Relaxed structures: P63/mmc Ru(10-10) on Fm-3m VN(100)

3 cells of Ru(10-10) on 4 of VN(100), with [0001] along [001]; the film is strained by +1.2% and −3.9% in the plane and +1.1% along its normal. The learned potential PET-MAD placed the film on the substrate, for up to three pairs of terminations. DFT then relaxed up to 6 Å on each side of the interface, with the rest of the substrate held and the rest of the film rigid, and the same atoms of each slab alone.

The interface (N24Ru30V24), relaxed in r2SCAN+rVV10:
78
Lattice="2.8987 2.8987 0 -5.7975 5.7975 0 0 0 35.84" pbc="T T F"
N -2.894 2.902 6.678
N 0.005 2.902 6.678
N -5.793 5.801 6.678
N -2.894 5.801 6.678
V -1.449 1.45 6.926
V 1.45 1.45 6.926
V -4.348 4.349 6.926
V -1.449 4.349 6.926
V 0.002 2.895 8.728
V -2.897 5.794 8.728
V 0.002 5.794 8.728
V -2.897 8.693 8.728
N -1.445 1.447 8.839
N -4.344 4.346 8.839
N -1.445 4.346 8.839
N -4.344 7.245 8.839
N 0 0 10.874
V -1.449 1.449 10.874
V 1.449 1.449 10.874
N -2.899 2.899 10.874
N 0 2.899 10.874
V -4.348 4.348 10.874
V -1.449 4.348 10.874
N -2.899 5.798 10.874
N 1.302 1.422 12.832
N -4.186 4.369 12.848
N -1.426 4.496 12.843
V -2.665 2.915 12.865
V -0.231 2.875 12.896
N 1.424 4.187 12.851
V -2.869 6.018 12.9
V -2.913 8.458 12.874
V -1.462 1.547 14.779
V -1.43 4.264 14.829
V -4.256 7.216 14.811
V -1.519 7.242 14.793
N -0.011 0.02 14.894
N -2.909 2.917 14.902
N 0.014 2.89 14.959
N -2.885 5.783 14.973
N 1.448 1.452 16.8
N -1.444 4.349 16.814
V 2.875 2.889 16.885
N 1.455 4.34 16.984
N -1.471 7.267 16.983
V -2.909 2.911 17.087
V 0.014 2.889 17.33
V -2.929 5.833 17.34
Ru -1.002 1.008 18.993
Ru -4.788 4.798 19.001
Ru -2.896 2.904 19.17
Ru 1.452 1.454 19.858
Ru -0.476 3.381 19.92
Ru -2.419 5.326 19.925
Ru 0.001 0.005 21.402
Ru -1.923 1.93 21.498
Ru -3.87 3.877 21.498
Ru 0.503 2.403 22.199
Ru -3.399 6.304 22.2
Ru -1.449 4.354 22.261
Ru -0.965 0.972 23.776
Ru -2.896 2.902 23.817
Ru -4.828 4.835 23.776
Ru 1.451 1.454 24.592
Ru -0.482 3.387 24.592
Ru -2.414 5.319 24.592
Ru -1.929 1.935 26.176
Ru -3.862 3.867 26.176
Ru -5.794 5.8 26.176
Ru 0.488 2.417 26.955
Ru -1.445 4.349 26.955
Ru -3.378 6.282 26.955
Ru -0.962 0.969 28.496
Ru -2.895 2.901 28.496
Ru -4.827 4.834 28.496
Ru -0.479 3.382 29.196
Ru -2.412 5.314 29.196
Ru -4.344 7.247 29.196

The strained slab of P63/mmc Ru(10-10) alone (Ru30), relaxed in r2SCAN+rVV10:
30
Lattice="2.8987 2.8987 0 -5.7975 5.7975 0 0 0 23.04" pbc="T T F"
Ru -0.947 0.989 6.463
Ru -2.879 2.921 6.463
Ru -4.812 4.854 6.463
Ru 1.469 1.472 7.225
Ru -0.464 3.405 7.225
Ru -2.396 5.337 7.225
Ru 0.02 0.023 8.751
Ru -1.913 1.955 8.751
Ru -3.845 3.888 8.751
Ru 0.503 2.438 9.55
Ru -1.43 4.371 9.55
Ru -3.362 6.303 9.55
Ru -0.947 0.989 11.115
Ru -2.879 2.921 11.115
Ru -4.812 4.854 11.115
Ru 1.469 1.473 11.907
Ru -0.464 3.405 11.907
Ru -2.396 5.338 11.907
Ru 0.021 0.021 13.491
Ru -1.911 1.953 13.491
Ru -3.844 3.886 13.491
Ru 0.505 2.435 14.27
Ru -1.427 4.368 14.27
Ru -3.36 6.3 14.27
Ru -0.945 0.987 15.811
Ru -2.877 2.92 15.811
Ru -4.81 4.852 15.811
Ru -0.462 3.4 16.511
Ru -2.394 5.333 16.511
Ru -4.327 7.265 16.511
